Relaxed structures from a DFT study of these cases:
- MoO2Cl2 adsorbed on a full inhibitor layer of 3-hexyne (bound by hexyne → C6H9* + H*; 2.6 per nm²) on bare C54-TiSi2(001)
- the reaction MoO2Cl2 → MoOCl2* + O* at a full inhibitor layer of 3-hexyne (bound by hexyne → C6H9* + H*; 2.6 per nm²) on bare C54-TiSi2(001)
- MoO2Cl2 adsorbed on a full inhibitor layer of 3-hexyne (bound by hexyne → C6H9* + H*; 2.6 per nm²), less one molecule per cell, on bare C54-TiSi2(001)
- the reaction MoO2Cl2 → MoO2Cl* + Cl* at a full inhibitor layer of 3-hexyne (bound by hexyne → C6H9* + H*; 2.6 per nm²), less one molecule per cell, on bare C54-TiSi2(001)

They can include metastable forms and reference structures, such as a clean host or a free molecule. Learned potentials proposed many of the starting structures, and made any amorphous part.

A slab (C24Cl2H40MoO2Si64Ti32), relaxed in r2SCAN+rVV10 with the first 48 atoms held:
165
Lattice="12.5473 0 0 -1.763 12.492 0 0 0 27.5" pbc="T T F"
Si 4.962 0.254 6
Ti 2.242 0.781 6
Si 12.07 1.307 6
Si 9.447 1.816 6
Ti 6.727 2.342 6
Si 4.008 2.869 6
Si 1.384 3.377 6
Ti 11.212 3.904 6
Si 8.493 4.43 6
Si 5.869 4.939 6
Ti 3.15 5.465 6
Si 0.43 5.992 6
Si 10.354 6.5 6
Ti 7.634 7.027 6
Si 4.915 7.553 6
Si 2.292 8.062 6
Ti -0.428 8.588 6
Si 9.4 9.115 6
Si 6.776 9.623 6
Ti 4.057 10.15 6
Si 1.338 10.676 6
Si -1.286 11.184 6
Ti 8.542 11.711 6
Si 5.822 12.238 6
Ti 0 0 8.127
Si 9.828 0.527 8.127
Si 7.204 1.035 8.127
Ti 4.485 1.562 8.127
Si 1.765 2.088 8.127
Si 11.689 2.596 8.127
Ti 8.97 3.123 8.127
Si 6.25 3.65 8.127
Si 3.627 4.158 8.127
Ti 0.907 4.684 8.127
Si 10.735 5.211 8.127
Si 8.112 5.719 8.127
Ti 5.392 6.246 8.127
Si 2.673 6.773 8.127
Si 0.049 7.281 8.127
Ti 9.877 7.808 8.127
Si 7.158 8.334 8.127
Si 4.534 8.842 8.127
Ti 1.815 9.369 8.127
Si -0.905 9.896 8.127
Si 9.019 10.404 8.127
Ti 6.299 10.931 8.127
Si 3.58 11.457 8.127
Si 0.956 11.965 8.127
Si 3.495 0.547 10.249
Ti 10.753 1.53 10.201
Si 0.013 3.605 10.233
Si 4.428 5.19 10.249
Ti 3.633 7.806 10.25
Si 10.818 8.87 10.187
Ti 0.029 10.938 10.244
Ti 6.253 0.028 10.311
Si 0.886 1.037 10.288
Si 7.999 2.117 10.308
Si 5.395 2.616 10.299
Ti 2.656 3.138 10.294
Si 9.925 4.175 10.272
Ti 7.192 4.685 10.338
Si 1.811 5.695 10.311
Ti -0.847 6.251 10.27
Si 8.96 6.775 10.312
Si 6.373 7.229 10.31
Si 0.967 8.326 10.312
Ti 8.097 9.336 10.282
Si 5.391 9.888 10.264
Si 2.771 10.382 10.289
Si 9.845 11.476 10.284
Si 7.211 11.959 10.286
Si 11.337 7.795 12.236
Si 2.999 1.702 12.349
Si 10.345 2.844 12.259
Si -0.519 4.782 12.298
Si 3.945 6.344 12.291
Si 11.003 0.259 12.386
Ti 8.429 0.796 12.441
Si 6.314 5.887 12.443
Si 8.92 8.149 12.415
Ti 5.978 8.589 12.431
Si 0.452 9.627 12.362
Ti 10.428 10.19 12.366
Si 7.772 10.647 12.394
Si 4.906 11.131 12.362
Ti 2.222 11.645 12.411
Si -0.358 12.23 12.364
Si 5.406 1.217 12.479
Ti 0.353 2.316 12.459
Si 8.033 3.483 12.46
Ti 4.739 3.795 12.451
Ti 9.583 5.541 12.537
Ti 1.371 6.989 12.546
Si 3.405 9.046 12.465
Si 2.193 4.427 12.615
H 6.968 9.88 13.535
H 5.656 11.953 13.515
H 4.984 0.094 13.606
H 3.365 3.951 13.625
C 12.268 0.604 13.741
O 11.063 5.249 13.723
C 7.451 2.323 13.767
C -1.469 11.762 13.833
C 6.006 2.327 13.885
C 6.97 6.939 13.868
C 8.408 7.074 13.859
C 1.557 9.967 13.895
C 2.332 8.745 13.959
H 9.108 1.016 14.338
O 0.631 6.799 14.333
H 0.069 2.64 14.427
Mo 0.468 5.024 14.475
H 5.049 7.148 14.712
C 6.06 7.544 14.723
C 10.779 10.766 14.737
C 1.652 11.101 14.697
H 0.797 11.767 14.729
C -0.173 1.591 14.848
C 8.382 1.779 14.814
H -1.133 9.883 14.796
H 4.191 2.653 14.937
C 5.241 2.914 14.858
H 10.234 7.175 15.007
H 9.108 2.53 15.153
H 3.08 7.162 15.201
C 9.156 7.173 15.188
H 11.415 1.827 15.315
C 2.763 8.202 15.313
H 1.89 1.243 15.403
H 3.656 8.753 15.62
H 7.192 9.143 15.638
H 3.626 10.898 15.558
H 9.078 11.767 15.586
H 6.993 0.342 15.654
H 9.057 5.06 15.662
H 8.937 8.113 15.7
H 6.836 4.008 15.793
Cl 2.376 4.614 15.843
C 9.755 10.941 15.817
C 2.646 11.308 15.807
C 0.91 1.317 15.882
C 5.779 3.789 15.942
C 6.378 8.459 15.87
H 9.161 10.035 15.944
C 7.746 1.055 15.992
H 5.223 4.73 15.973
H 2.773 12.377 15.993
C 8.798 6.018 16.119
H 5.508 9.066 16.127
H 7.731 6.014 16.347
H 0.971 9.035 16.262
H 0.715 0.386 16.412
Cl 11.792 4.38 16.424
C 1.731 8.276 16.451
H 8.506 0.51 16.555
H 0.948 2.135 16.6
H 1.223 7.325 16.586
H 7.269 1.761 16.669
H 2.316 10.849 16.745
H 6.653 7.901 16.774
H 10.218 11.147 16.789
H 5.647 3.328 16.926
H 9.357 6.089 17.053
H 2.225 8.523 17.393

A slab (C24Cl2H40MoO2Si64Ti32), relaxed in r2SCAN+rVV10 with the first 48 atoms held:
165
Lattice="12.5473 0 0 -1.763 12.492 0 0 0 27.5" pbc="T T F"
Si 4.962 0.254 6
Ti 2.242 0.781 6
Si 12.07 1.307 6
Si 9.447 1.816 6
Ti 6.727 2.342 6
Si 4.008 2.869 6
Si 1.384 3.377 6
Ti 11.212 3.904 6
Si 8.493 4.43 6
Si 5.869 4.939 6
Ti 3.15 5.465 6
Si 0.43 5.992 6
Si 10.354 6.5 6
Ti 7.634 7.027 6
Si 4.915 7.553 6
Si 2.292 8.062 6
Ti -0.428 8.588 6
Si 9.4 9.115 6
Si 6.776 9.623 6
Ti 4.057 10.15 6
Si 1.338 10.676 6
Si -1.286 11.184 6
Ti 8.542 11.711 6
Si 5.822 12.238 6
Ti 0 0 8.127
Si 9.828 0.527 8.127
Si 7.204 1.035 8.127
Ti 4.485 1.562 8.127
Si 1.765 2.088 8.127
Si 11.689 2.596 8.127
Ti 8.97 3.123 8.127
Si 6.25 3.65 8.127
Si 3.627 4.158 8.127
Ti 0.907 4.684 8.127
Si 10.735 5.211 8.127
Si 8.112 5.719 8.127
Ti 5.392 6.246 8.127
Si 2.673 6.773 8.127
Si 0.049 7.281 8.127
Ti 9.877 7.808 8.127
Si 7.158 8.334 8.127
Si 4.534 8.842 8.127
Ti 1.815 9.369 8.127
Si -0.905 9.896 8.127
Si 9.019 10.404 8.127
Ti 6.299 10.931 8.127
Si 3.58 11.457 8.127
Si 0.956 11.965 8.127
Si 3.513 0.52 10.214
Si 9.912 4.151 10.228
Ti 3.624 7.815 10.225
Si 10.841 8.854 10.197
Ti 0.023 10.932 10.238
Ti 6.269 0.023 10.306
Si 0.861 1.04 10.326
Ti 10.736 1.546 10.264
Si 7.998 2.121 10.294
Si 5.382 2.606 10.288
Ti 2.665 3.133 10.294
Si 0.026 3.616 10.321
Ti 7.185 4.687 10.329
Si 4.428 5.22 10.259
Si 1.802 5.737 10.282
Ti -0.847 6.252 10.308
Si 8.961 6.777 10.273
Si 6.36 7.242 10.296
Si 0.961 8.333 10.323
Ti 8.101 9.33 10.277
Si 5.395 9.877 10.257
Si 2.771 10.383 10.289
Si 9.842 11.467 10.286
Si 7.211 11.955 10.278
Si 3.049 1.639 12.275
Si 10.341 2.998 12.306
Si 4.009 6.46 12.314
Si 11.345 7.783 12.276
Si -0.382 12.199 12.347
Ti 8.387 0.784 12.42
Si 7.975 3.462 12.426
Ti 4.76 3.776 12.436
Si 2.363 4.627 12.429
Si -0.485 4.811 12.382
Ti 9.522 5.525 12.364
Si 6.323 5.874 12.418
Si 8.92 8.124 12.382
Ti 5.97 8.573 12.447
Si 3.421 9.041 12.437
Si 0.459 9.647 12.366
Ti 10.421 10.183 12.358
Si 7.748 10.638 12.385
Si 4.918 11.116 12.352
Ti 2.248 11.661 12.402
Si 10.944 0.199 12.452
Si 5.474 1.198 12.46
Ti 1.434 7.038 12.56
Ti 0.424 2.309 12.679
H 5.643 11.959 13.508
H 5.056 0.075 13.588
H 3.348 4.041 13.586
H 6.986 9.852 13.558
C 8.431 6.907 13.707
C 7.38 2.315 13.757
C 6.995 6.876 13.844
C 5.937 2.357 13.878
C 1.576 10.012 13.899
C -1.544 11.811 13.871
C 11.986 0.531 13.966
C 2.376 8.809 13.964
H 9.057 1.036 14.316
O 1.198 2.659 14.329
H 10.212 5.808 14.308
Mo 0.457 4.4 14.588
C 10.911 10.652 14.645
H 0.789 11.842 14.644
Cl 0.171 6.928 14.702
H -0.774 9.996 14.696
C 1.645 11.172 14.668
C 8.311 1.769 14.797
C 9.387 6.444 14.769
H 5.148 7.219 14.781
C 6.2 7.486 14.783
H 4.072 2.604 14.855
C 5.125 2.877 14.851
H 9.021 2.524 15.154
H 3.169 7.24 15.179
H 9.996 7.252 15.186
C 11.517 0.996 15.334
H 11.11 2.005 15.261
C 2.931 8.303 15.289
H 8.256 4.736 15.406
H 8.867 10.691 15.364
O 11.563 4.181 15.464
H 3.894 8.802 15.451
H 6.947 0.288 15.602
H 10.682 0.358 15.651
C 9.863 10.387 15.692
H 3.526 10.922 15.723
H 7.729 8.554 15.848
C 2.576 11.449 15.819
H 4.551 0.028 15.865
C 8.778 5.579 15.86
C 6.677 8.289 15.949
H 9.83 9.316 15.9
C 7.678 1.014 15.958
C 5.58 3.67 16.031
H 6.655 3.83 16.029
H 5.076 4.639 16.048
Cl 2.33 4.838 16.023
H 6.099 9.212 16.054
H 0.73 1.806 16.323
H 0.611 0.056 16.432
C 0.032 0.981 16.437
H 1.202 9.111 16.379
H 8.446 0.481 16.522
H 9.562 5.187 16.506
H 8.06 6.137 16.46
H 7.175 1.697 16.64
C 2.068 8.473 16.552
H 10.067 10.891 16.643
H 2.125 11.17 16.775
H 1.704 7.507 16.894
H 6.545 7.737 16.886
H 5.296 3.168 16.962
H 12.096 1.072 17.413
H 2.654 8.916 17.358

A slab (C24Cl2H40MoO2Si64Ti32), relaxed in r2SCAN+rVV10 with the first 48 atoms held:
165
Lattice="12.5473 0 0 -1.763 12.492 0 0 0 27.5" pbc="T T F"
Si 4.962 0.254 6
Ti 2.242 0.781 6
Si 12.07 1.307 6
Si 9.447 1.816 6
Ti 6.727 2.342 6
Si 4.008 2.869 6
Si 1.384 3.377 6
Ti 11.212 3.904 6
Si 8.493 4.43 6
Si 5.869 4.939 6
Ti 3.15 5.465 6
Si 0.43 5.992 6
Si 10.354 6.5 6
Ti 7.634 7.027 6
Si 4.915 7.553 6
Si 2.292 8.062 6
Ti -0.428 8.588 6
Si 9.4 9.115 6
Si 6.776 9.623 6
Ti 4.057 10.15 6
Si 1.338 10.676 6
Si -1.286 11.184 6
Ti 8.542 11.711 6
Si 5.822 12.238 6
Ti 0 0 8.127
Si 9.828 0.527 8.127
Si 7.204 1.035 8.127
Ti 4.485 1.562 8.127
Si 1.765 2.088 8.127
Si 11.689 2.596 8.127
Ti 8.97 3.123 8.127
Si 6.25 3.65 8.127
Si 3.627 4.158 8.127
Ti 0.907 4.684 8.127
Si 10.735 5.211 8.127
Si 8.112 5.719 8.127
Ti 5.392 6.246 8.127
Si 2.673 6.773 8.127
Si 0.049 7.281 8.127
Ti 9.877 7.808 8.127
Si 7.158 8.334 8.127
Si 4.534 8.842 8.127
Ti 1.815 9.369 8.127
Si -0.905 9.896 8.127
Si 9.019 10.404 8.127
Ti 6.299 10.931 8.127
Si 3.58 11.457 8.127
Si 0.956 11.965 8.127
Si 3.504 0.54 10.248
Ti 10.779 1.537 10.216
Si 9.897 4.182 10.203
Si 4.433 5.196 10.245
Ti 3.623 7.804 10.243
Si 10.831 8.856 10.199
Ti 0.031 10.932 10.244
Ti 6.257 0.029 10.307
Si 0.899 1.037 10.287
Si 7.979 2.113 10.3
Si 5.384 2.597 10.285
Ti 2.67 3.138 10.302
Si 0.006 3.645 10.309
Ti 7.16 4.691 10.315
Si 1.806 5.697 10.325
Ti -0.857 6.242 10.307
Si 8.967 6.757 10.302
Si 6.369 7.238 10.299
Si 0.962 8.34 10.303
Ti 8.108 9.325 10.294
Si 5.4 9.89 10.263
Si 2.775 10.383 10.285
Si 9.849 11.477 10.285
Si 7.214 11.969 10.282
Si 10.044 2.776 12.159
Si 3.975 6.378 12.302
Si 11.349 7.796 12.272
Si 11 0.254 12.402
Ti 8.409 0.813 12.447
Si 2.995 1.681 12.355
Ti 0.414 2.291 12.448
Ti 4.804 3.784 12.426
Si -0.32 4.853 12.427
Si 6.303 5.888 12.427
Si 8.94 8.1 12.394
Ti 5.996 8.599 12.445
Si 3.453 9.068 12.444
Si 0.45 9.637 12.373
Ti 10.417 10.197 12.374
Si 7.755 10.667 12.385
Si 4.922 11.145 12.36
Ti 2.226 11.635 12.405
Si -0.363 12.233 12.356
Si 5.391 1.193 12.485
Si 7.842 3.526 12.484
Ti 9.598 5.447 12.453
Ti 1.434 7.069 12.517
Si 2.334 4.47 12.611
O 10.934 3.827 13.132
H 5.647 11.965 13.524
H 5.009 0.044 13.602
H 3.498 3.958 13.635
H 6.995 9.877 13.553
C 8.449 6.864 13.716
C 12.245 0.641 13.755
C 7.378 2.29 13.779
C 7.01 6.885 13.838
C -1.492 11.795 13.828
C 5.937 2.286 13.918
C 1.557 10.001 13.908
C 2.421 8.848 13.969
H 9.076 1.023 14.335
H 0.237 2.647 14.439
O 0.742 6.966 14.375
Mo 0.895 5.21 14.52
H 10.312 6.128 14.552
H 5.145 7.306 14.699
C 6.202 7.556 14.727
C 10.777 10.773 14.715
C 1.579 11.143 14.706
H 0.688 11.756 14.729
C -0.159 1.646 14.842
C 8.334 1.767 14.815
H -1.09 9.926 14.774
C 5.177 2.864 14.897
C 9.374 6.633 14.896
H 4.125 2.611 14.973
H 11.428 1.998 15.231
H 9.042 2.532 15.158
H 3.242 7.282 15.167
H 9.779 7.575 15.295
C 2.921 8.319 15.304
H 6.981 0.293 15.649
H 1.816 1.133 15.566
H 8.629 4.755 15.636
H 3.832 8.871 15.563
H 9.043 11.699 15.584
H 3.518 10.975 15.662
C 9.738 10.88 15.789
C 2.538 11.422 15.831
H 4.444 0.009 15.933
H 6.801 3.85 15.899
C 6.645 8.372 15.902
H 7.713 8.577 15.862
H 6.118 9.33 15.941
H 9.161 9.957 15.864
C 7.721 1.017 15.992
C 0.812 1.3 15.963
C 5.728 3.707 16
H 5.242 4.685 16.006
C 8.773 5.773 16
Cl 2.514 4.466 16.071
Cl 11.771 4.529 16.06
H 7.807 6.152 16.325
H 1.085 9.014 16.283
H 0.498 0.402 16.491
H 8.496 0.481 16.541
C 1.945 8.378 16.494
H 7.233 1.703 16.682
H 0.867 2.128 16.667
H 1.566 7.387 16.737
H 6.43 7.857 16.845
H 2.156 11.055 16.788
H 10.182 11.053 16.776
H 9.444 5.726 16.855
H 5.516 3.259 16.976
H 2.444 8.767 17.383

A slab (C24Cl2H40MoO2Si64Ti32), relaxed in r2SCAN+rVV10 with the first 48 atoms held:
165
Lattice="12.5473 0 0 -1.763 12.492 0 0 0 27.5" pbc="T T F"
Si 4.962 0.254 6
Ti 2.242 0.781 6
Si 12.07 1.307 6
Si 9.447 1.816 6
Ti 6.727 2.342 6
Si 4.008 2.869 6
Si 1.384 3.377 6
Ti 11.212 3.904 6
Si 8.493 4.43 6
Si 5.869 4.939 6
Ti 3.15 5.465 6
Si 0.43 5.992 6
Si 10.354 6.5 6
Ti 7.634 7.027 6
Si 4.915 7.553 6
Si 2.292 8.062 6
Ti -0.428 8.588 6
Si 9.4 9.115 6
Si 6.776 9.623 6
Ti 4.057 10.15 6
Si 1.338 10.676 6
Si -1.286 11.184 6
Ti 8.542 11.711 6
Si 5.822 12.238 6
Ti 0 0 8.127
Si 9.828 0.527 8.127
Si 7.204 1.035 8.127
Ti 4.485 1.562 8.127
Si 1.765 2.088 8.127
Si 11.689 2.596 8.127
Ti 8.97 3.123 8.127
Si 6.25 3.65 8.127
Si 3.627 4.158 8.127
Ti 0.907 4.684 8.127
Si 10.735 5.211 8.127
Si 8.112 5.719 8.127
Ti 5.392 6.246 8.127
Si 2.673 6.773 8.127
Si 0.049 7.281 8.127
Ti 9.877 7.808 8.127
Si 7.158 8.334 8.127
Si 4.534 8.842 8.127
Ti 1.815 9.369 8.127
Si -0.905 9.896 8.127
Si 9.019 10.404 8.127
Ti 6.299 10.931 8.127
Si 3.58 11.457 8.127
Si 0.956 11.965 8.127
Si 3.509 0.535 10.246
Ti 10.779 1.545 10.229
Si 9.895 4.186 10.197
Si 4.433 5.194 10.243
Ti 3.625 7.802 10.247
Si 10.832 8.856 10.198
Ti 0.035 10.926 10.244
Ti 6.261 0.028 10.307
Si 0.903 1.031 10.285
Si 7.983 2.111 10.297
Si 5.383 2.594 10.282
Ti 2.671 3.136 10.302
Si 0.004 3.637 10.318
Ti 7.159 4.695 10.311
Si 1.81 5.696 10.324
Ti -0.858 6.242 10.306
Si 8.961 6.769 10.291
Si 6.365 7.242 10.3
Si 0.965 8.336 10.308
Ti 8.106 9.33 10.29
Si 5.401 9.888 10.264
Si 2.777 10.38 10.283
Si 9.853 11.476 10.285
Si 7.216 11.969 10.284
Si 10.058 2.807 12.174
Si 3.976 6.368 12.3
Si 11.344 7.796 12.271
Si 11.006 0.24 12.402
Ti 8.418 0.822 12.444
Si 3.013 1.678 12.351
Ti 4.817 3.784 12.424
Si -0.31 4.831 12.42
Ti 9.566 5.458 12.425
Si 6.317 5.889 12.427
Si 8.936 8.111 12.39
Ti 6 8.602 12.447
Si 3.451 9.069 12.45
Si 0.456 9.633 12.377
Ti 10.423 10.194 12.371
Si 7.769 10.662 12.391
Si 4.927 11.144 12.359
Ti 2.235 11.632 12.407
Si -0.352 12.222 12.357
Si 5.403 1.188 12.488
Ti 0.455 2.271 12.456
Si 7.835 3.518 12.459
Ti 1.424 7.054 12.528
Si 2.349 4.452 12.618
O 10.853 3.955 13.147
H 5.655 11.967 13.521
H 5.001 0.051 13.61
H 3.52 3.961 13.642
H 7.006 9.885 13.561
C 8.45 6.896 13.737
C 12.248 0.629 13.751
C 7.387 2.298 13.772
C 7.01 6.897 13.843
C -1.472 11.789 13.834
C 5.947 2.286 13.916
C 1.562 9.995 13.91
C 2.416 8.832 13.972
H 9.091 1.042 14.332
H 0.173 2.653 14.432
O 0.753 6.934 14.386
Mo 0.905 5.178 14.529
H 10.34 6.368 14.655
H 5.129 7.262 14.694
C 6.177 7.548 14.726
C 10.795 10.769 14.722
C 1.607 11.138 14.706
H 0.726 11.768 14.73
C -0.191 1.639 14.837
C 8.35 1.789 14.807
H -1.072 9.923 14.787
C 5.191 2.881 14.888
H 4.142 2.621 14.982
C 9.351 6.769 14.959
H 9.055 2.561 15.141
H 11.386 1.965 15.224
H 3.225 7.263 15.178
C 2.909 8.301 15.31
H 9.615 7.752 15.374
H 1.791 1.161 15.571
H 3.82 8.849 15.572
H 3.559 10.964 15.629
H 9.063 11.704 15.587
H 7.012 0.312 15.66
H 8.733 4.83 15.669
H 6.817 3.919 15.83
C 9.75 10.878 15.79
C 2.58 11.404 15.822
C 6.58 8.38 15.904
H 7.64 8.627 15.878
H 6.02 9.32 15.933
H 9.163 9.96 15.855
H 2.719 12.481 15.94
C 7.744 1.049 15.994
C 0.783 1.315 15.962
C 5.752 3.747 15.969
H 5.239 4.711 15.984
C 8.788 5.855 16.04
Cl 2.509 4.431 16.089
Cl 11.757 4.532 16.054
H 7.787 6.157 16.343
H 1.081 9.021 16.285
H 0.479 0.415 16.493
C 1.928 8.368 16.495
H 8.524 0.527 16.552
H 7.249 1.74 16.673
H 0.823 2.147 16.664
H 1.53 7.383 16.73
H 6.371 7.863 16.847
H 2.216 11.017 16.779
H 10.19 11.037 16.781
H 9.438 5.852 16.913
H 5.586 3.3 16.955
H 2.429 8.743 17.389

A slab (C24Cl2H40MoO2Si64Ti32, net moment 1.1 μB), relaxed in r2SCAN+rVV10 with the first 48 atoms held:
165
Lattice="12.5473 0 0 -1.763 12.492 0 0 0 27.5" pbc="T T F"
Si 4.962 0.254 6
Ti 2.242 0.781 6
Si 12.07 1.307 6
Si 9.447 1.816 6
Ti 6.727 2.342 6
Si 4.008 2.869 6
Si 1.384 3.377 6
Ti 11.212 3.904 6
Si 8.493 4.43 6
Si 5.869 4.939 6
Ti 3.15 5.465 6
Si 0.43 5.992 6
Si 10.354 6.5 6
Ti 7.634 7.027 6
Si 4.915 7.553 6
Si 2.292 8.062 6
Ti -0.428 8.588 6
Si 9.4 9.115 6
Si 6.776 9.623 6
Ti 4.057 10.15 6
Si 1.338 10.676 6
Si -1.286 11.184 6
Ti 8.542 11.711 6
Si 5.822 12.238 6
Ti 0 0 8.127
Si 9.828 0.527 8.127
Si 7.204 1.035 8.127
Ti 4.485 1.562 8.127
Si 1.765 2.088 8.127
Si 11.689 2.596 8.127
Ti 8.97 3.123 8.127
Si 6.25 3.65 8.127
Si 3.627 4.158 8.127
Ti 0.907 4.684 8.127
Si 10.735 5.211 8.127
Si 8.112 5.719 8.127
Ti 5.392 6.246 8.127
Si 2.673 6.773 8.127
Si 0.049 7.281 8.127
Ti 9.877 7.808 8.127
Si 7.158 8.334 8.127
Si 4.534 8.842 8.127
Ti 1.815 9.369 8.127
Si -0.905 9.896 8.127
Si 9.019 10.404 8.127
Ti 6.299 10.931 8.127
Si 3.58 11.457 8.127
Si 0.956 11.965 8.127
Si 3.511 0.533 10.247
Ti 10.774 1.551 10.242
Si 9.892 4.189 10.195
Si 4.435 5.192 10.24
Ti 3.63 7.801 10.243
Si 10.835 8.854 10.198
Ti 0.038 10.922 10.245
Ti 6.26 0.028 10.308
Si 0.903 1.025 10.288
Si 7.987 2.114 10.296
Si 5.382 2.595 10.285
Ti 2.672 3.135 10.306
Si 0.005 3.619 10.306
Ti 7.16 4.699 10.308
Si 1.814 5.697 10.324
Ti -0.858 6.246 10.292
Si 8.955 6.78 10.281
Si 6.362 7.244 10.297
Si 0.969 8.329 10.318
Ti 8.102 9.332 10.285
Si 5.401 9.892 10.266
Si 2.776 10.379 10.283
Si 9.855 11.476 10.285
Si 7.213 11.97 10.288
Si 10.082 2.843 12.195
Si 3.973 6.359 12.287
Si 11.334 7.788 12.27
Si 11.002 0.222 12.404
Ti 8.425 0.837 12.441
Si 3.018 1.673 12.353
Si 7.84 3.52 12.446
Ti 4.819 3.793 12.428
Si -0.286 4.815 12.364
Ti 9.549 5.48 12.406
Si 6.325 5.891 12.425
Si 8.925 8.122 12.391
Ti 5.993 8.6 12.441
Si 3.441 9.066 12.449
Si 0.452 9.625 12.376
Ti 10.424 10.191 12.369
Si 7.777 10.65 12.391
Si 4.921 11.146 12.361
Ti 2.239 11.629 12.411
Si -0.347 12.213 12.359
Si 5.409 1.189 12.489
Ti 0.468 2.261 12.468
Si 2.352 4.425 12.644
Ti 1.407 7.024 12.56
O 10.838 4.061 13.152
H 5.666 11.965 13.517
H 5.012 0.047 13.61
H 7.002 9.886 13.558
H 3.53 3.962 13.665
C 8.451 6.908 13.746
C 12.24 0.611 13.751
C 7.397 2.319 13.771
C 7.01 6.907 13.842
C -1.461 11.779 13.837
C 5.956 2.29 13.913
C 1.566 9.971 13.908
C 2.402 8.791 13.966
H 9.096 1.05 14.323
H 0.137 2.643 14.432
O 0.75 6.852 14.402
Mo 0.865 5.088 14.556
H 10.344 6.434 14.689
H 5.119 7.267 14.671
C 6.165 7.558 14.715
C 10.813 10.758 14.725
C 1.629 11.114 14.702
H 0.759 11.759 14.722
C -0.219 1.62 14.837
C 8.363 1.809 14.801
H -1.047 9.918 14.795
C 5.196 2.883 14.884
H 4.151 2.612 14.982
C 9.343 6.808 14.979
H 9.077 2.576 15.125
H 11.354 1.939 15.219
H 3.207 7.218 15.176
C 2.892 8.258 15.306
H 9.57 7.797 15.399
H 1.762 1.157 15.585
H 3.802 8.804 15.573
H 3.583 10.927 15.618
H 9.074 11.684 15.587
H 7.026 0.341 15.673
H 8.748 4.856 15.677
H 6.808 3.954 15.813
H 9.173 9.938 15.837
C 9.76 10.856 15.786
C 2.605 11.365 15.82
C 6.55 8.397 15.894
H 7.607 8.654 15.88
H 5.981 9.332 15.915
C 7.763 1.077 15.996
C 0.749 1.301 15.969
C 5.748 3.758 15.961
H 5.214 4.71 15.984
H 2.745 12.441 15.95
Cl 2.483 4.354 16.117
Cl 11.745 4.48 16.147
C 8.787 5.881 16.052
H 1.062 8.983 16.271
H 7.78 6.168 16.351
H 0.448 0.394 16.488
C 1.906 8.328 16.487
H 8.547 0.557 16.55
H 7.277 1.774 16.675
H 0.775 2.127 16.677
H 1.505 7.345 16.723
H 6.334 7.879 16.835
H 2.244 10.966 16.773
H 10.192 11.005 16.782
H 5.601 3.307 16.948
H 9.433 5.883 16.928
H 2.405 8.705 17.381
